Relaxed crystal structures

SrNb3Br9 (P-1), relaxed in r2SCAN:
{"group": "P-1", "cell": {"a": 10.061, "b": 10.366, "c": 9.979, "alpha": 66.46, "beta": 98.72, "gamma": 121.55}, "sites": [["Sr", "2i", 0.6413, 0.2458, 0.3038], ["Nb", "2i", 0.1504, 0.9508, 0.1496], ["Nb", "2i", 0.973, 0.1146, 0.1179], ["Nb", "2i", 0.8107, 0.7758, 0.1285], ["Br", "2i", 0.3746, 0.8914, 0.3605], ["Br", "2i", 0.9449, 0.2736, 0.2771], ["Br", "2i", 0.5534, 0.4777, 0.3014], ["Br", "2i", 0.154, 0.0784, 0.3276], ["Br", "2i", 0.7385, 0.8669, 0.2995], ["Br", "2i", 0.9561, 0.6654, 0.3406], ["Br", "2i", 0.4215, 0.21, 0.0255], ["Br", "2i", 0.2064, 0.4146, -0.0066], ["Br", "2i", 0.7838, 0.204, -0.044]]}

SrNb3F9 (P-1), relaxed in r2SCAN:
{"group": "P-1", "cell": {"a": 7.573, "b": 7.911, "c": 7.459, "alpha": 82.58, "beta": 89.23, "gamma": 120.31}, "sites": [["Sr", "2i", 0.5857, 0.2972, 0.4453], ["Nb", "2i", 0.1456, 0.9584, 0.1943], ["Nb", "2i", 0.9509, 0.1723, 0.1348], ["Nb", "2i", 0.7454, 0.7716, 0.1167], ["F", "2i", 0.3341, 0.948, 0.3963], ["F", "2i", 0.8823, 0.3404, 0.2825], ["F", "2i", 0.4947, 0.5453, 0.308], ["F", "2i", 0.1182, 0.1476, 0.3491], ["F", "2i", 0.6697, 0.9348, 0.271], ["F", "2i", 0.8879, 0.7001, 0.331], ["F", "2i", 0.4292, 0.2104, 0.0942], ["F", "2i", 0.2187, 0.4252, 1.015], ["F", "2i", 0.7884, 0.2238, 0.9325]]}

SrNb3Cl3F6 (C2/m), relaxed in r2SCAN:
{"group": "C2/m", "cell": {"a": 7.863, "b": 15.589, "c": 8.23, "beta": 101.62}, "sites": [["Sr", "4g", 0, 0.1557, 0], ["Nb", "4i", 0.265, 0, 0.3776], ["Nb", "8j", 0.0608, 0.4113, 0.3531], ["Cl", "4i", 0.0372, 0, 0.8028], ["Cl", "8j", 0.1904, 0.3012, 0.1712], ["F", "4h", 0, 0.3123, 0.5], ["F", "4i", 0.401, 0, 0.824], ["F", "8j", 0.1856, 0.097, 0.5147], ["F", "8j", 0.1946, 0.4033, 0.7911]]}

Sr2Nb6OF16 (I4/m), relaxed in r2SCAN:
{"group": "I4/m", "cell": {"a": 9.588, "c": 8.004}, "sites": [["Sr", "4d", 0, 0.5, 0.25], ["Nb", "4e", 0, 0, 0.2556], ["Nb", "8h", 0.1865, 0.0708, 0], ["O", "2b", 0, 0, 0.5], ["F", "8h", 0.4063, 0.1156, 0], ["F", "8h", 0.2817, 0.873, 0], ["F", "16i", 0.2148, 0.0677, 0.2585]]}

Sr3Nb6F20 (P-3m1), relaxed in r2SCAN:
{"group": "P-3m1", "cell": {"a": 8.322, "c": 7.79}, "sites": [["Sr", "3e", 0.5, 0, 0], ["Nb", "6i", 0.1087, 0.8913, 0.3543], ["F", "2d", "1/3", "2/3", 0.8912], ["F", "6h", 0.3482, 0, 0.5], ["F", "6i", 0.1251, 0.8749, 0.8087], ["F", "6i", 0.2141, 0.7859, 0.1687]]}

Sr3Nb6Cl2F18 (P-3m1), relaxed in r2SCAN:
{"group": "P-3m1", "cell": {"a": 8.58, "c": 7.444}, "sites": [["Sr", "3e", 0.5, 0, 0], ["Nb", "6i", 0.1061, 0.8939, 0.3491], ["Cl", "2d", "1/3", "2/3", 0.7865], ["F", "6h", 0.3402, 0, 0.5], ["F", "6i", 0.1175, 0.8825, 0.8243], ["F", "6i", 0.2142, 0.7858, 0.1613]]}

Sr3Nb6F20 (P-3c1), relaxed in r2SCAN:
{"group": "P-3c1", "cell": {"a": 8.113, "c": 16.239}, "sites": [["Sr", "6f", 0.4397, 0, 0.25], ["Nb", "12g", 0.0641, 0.2194, 0.5695], ["F", "4d", "1/3", "2/3", 0.2966], ["F", "12g", 0.0985, 0.3992, -0.0003], ["F", "12g", 0.073, 0.2436, 0.3507], ["F", "12g", 0.1412, 0.426, 0.6615]]}

BaSr2Nb6F20 (C2/c), relaxed in r2SCAN:
{"group": "C2/c", "cell": {"a": 14.348, "b": 8.293, "c": 16.062, "beta": 90.04}, "sites": [["Ba", "4e", 0, 0.4536, 0.25], ["Sr", "8f", 0.7776, 0.7808, 0.2504], ["Nb", "8f", 0.8952, 0.9636, 0.5743], ["Nb", "8f", 0.0771, 0.8579, 0.5682], ["Nb", "8f", 0.0385, 0.1815, 0.5679], ["F", "8f", 0.673, 0.0038, 0.2985], ["F", "8f", 0.8066, 0.8881, 0.0069], ["F", "8f", 0.1517, 0.7658, -0.0075], ["F", "8f", 0.0404, 0.3455, 0.0003], ["F", "8f", 0.8736, 0.9575, 0.3534], ["F", "8f", 0.075, 0.8354, 0.3471], ["F", "8f", 0.0325, 0.197, 0.3477], ["F", "8f", 0.7959, 0.9371, 0.6688], ["F", "8f", 0.1451, 0.7141, 0.6566], ["F", "8f", 0.0877, 0.3445, 0.6571]]}

BaSr2Nb6F20 (C2/c), relaxed in PBEsol:
{"group": "C2/c", "cell": {"a": 14.225, "b": 8.304, "c": 16.141, "beta": 90.26}, "sites": [["Ba", "4e", 0, 0.449, 0.25], ["Sr", "8f", 0.7783, 0.7806, 0.2504], ["Nb", "8f", 0.8934, 0.9584, 0.5715], ["Nb", "8f", 0.0774, 0.8589, 0.568], ["Nb", "8f", 0.0354, 0.1795, 0.5696], ["F", "8f", 0.6737, 0.0034, 0.2955], ["F", "8f", 0.8046, 0.8948, 0.0037], ["F", "8f", 0.1503, 0.763, -0.0023], ["F", "8f", 0.0439, 0.3422, -0.0018], ["F", "8f", 0.8755, 0.9577, 0.3527], ["F", "8f", 0.0804, 0.8425, 0.3494], ["F", "8f", 0.0337, 0.203, 0.3518], ["F", "8f", 0.7935, 0.9264, 0.6645], ["F", "8f", 0.1459, 0.7167, 0.657], ["F", "8f", 0.081, 0.3407, 0.6609]]}

BaSr2Nb6F20 (P21/m), relaxed in r2SCAN:
{"group": "P2_1/m", "cell": {"a": 8.25, "b": 15.834, "c": 8.188, "beta": 119.99}, "sites": [["Ba", "2e", 0.4518, 0.75, 0.4784], ["Sr", "2e", 0.0235, 0.75, 0.563], ["Sr", "2e", 0.541, 0.75, 0.9886], ["Nb", "4f", 0.22, 0.5703, 0.0734], ["Nb", "4f", 0.8588, 0.5703, 0.7797], ["Nb", "4f", 0.9256, 0.5727, 0.143], ["F", "4f", 0.3311, 0.6719, 0.6856], ["F", "4f", 0.0755, 0.5032, 0.3877], ["F", "4f", 0.3114, 0.4972, 0.9254], ["F", "4f", 0.6155, 0.5003, 0.687], ["F", "4f", 0.2431, 0.3454, 0.0896], ["F", "4f", 0.8411, 0.3464, 0.7602], ["F", "4f", 0.9143, 0.3466, 0.1576], ["F", "4f", 0.4348, 0.6601, 0.1581], ["F", "4f", 0.7461, 0.6611, 0.5646], ["F", "4f", 0.8437, 0.6649, 0.2708]]}

BaSr2Nb6F20 (Cc), relaxed in r2SCAN:
{"group": "Cc", "cell": {"a": 14.376, "b": 8.286, "c": 16.083, "beta": 89.95}, "sites": [["Ba", "4a", 0.7752, 0.7741, 0.2505], ["Sr", "4a", -0.001, 0.4425, 0.2495], ["Sr", "4a", 0.2221, 0.7755, 0.2504], ["Nb", "4a", 0.8909, 0.9567, 0.5681], ["Nb", "4a", 0.0717, 0.8535, 0.5713], ["Nb", "4a", 0.0341, 0.1778, 0.571], ["Nb", "4a", 0.1101, 0.0338, 0.4318], ["Nb", "4a", 0.9293, 0.1392, 0.4287], ["Nb", "4a", 0.9679, 0.8139, 0.4294], ["F", "4a", 0.6618, 0.0099, 0.2982], ["F", "4a", 0.3351, 0.0137, 0.7019], ["F", "4a", 0.8077, 0.8936, -0.0035], ["F", "4a", 0.1529, 0.7697, 0.0025], ["F", "4a", 0.0417, 0.3496, 0.0009], ["F", "4a", 0.1935, 0.115, 0.0041], ["F", "4a", 0.8485, 0.2385, -0.0035], ["F", "4a", 0.959, 0.6586, -0.0002], ["F", "4a", 0.8851, 0.9545, 0.3479], ["F", "4a", 0.0838, 0.8366, 0.3504], ["F", "4a", 0.0439, 0.1991, 0.3498], ["F", "4a", 0.1193, 0.0378, 0.6526], ["F", "4a", 0.9169, 0.1545, 0.6485], ["F", "4a", 0.958, 0.7958, 0.6501], ["F", "4a", 0.7853, 0.9287, 0.657], ["F", "4a", 0.1281, 0.7023, 0.6621], ["F", "4a", 0.07, 0.3447, 0.6635], ["F", "4a", 0.216, 0.0436, 0.3426], ["F", "4a", 0.8655, 0.2777, 0.3355], ["F", "4a", 0.9299, 0.6431, 0.3399]]}
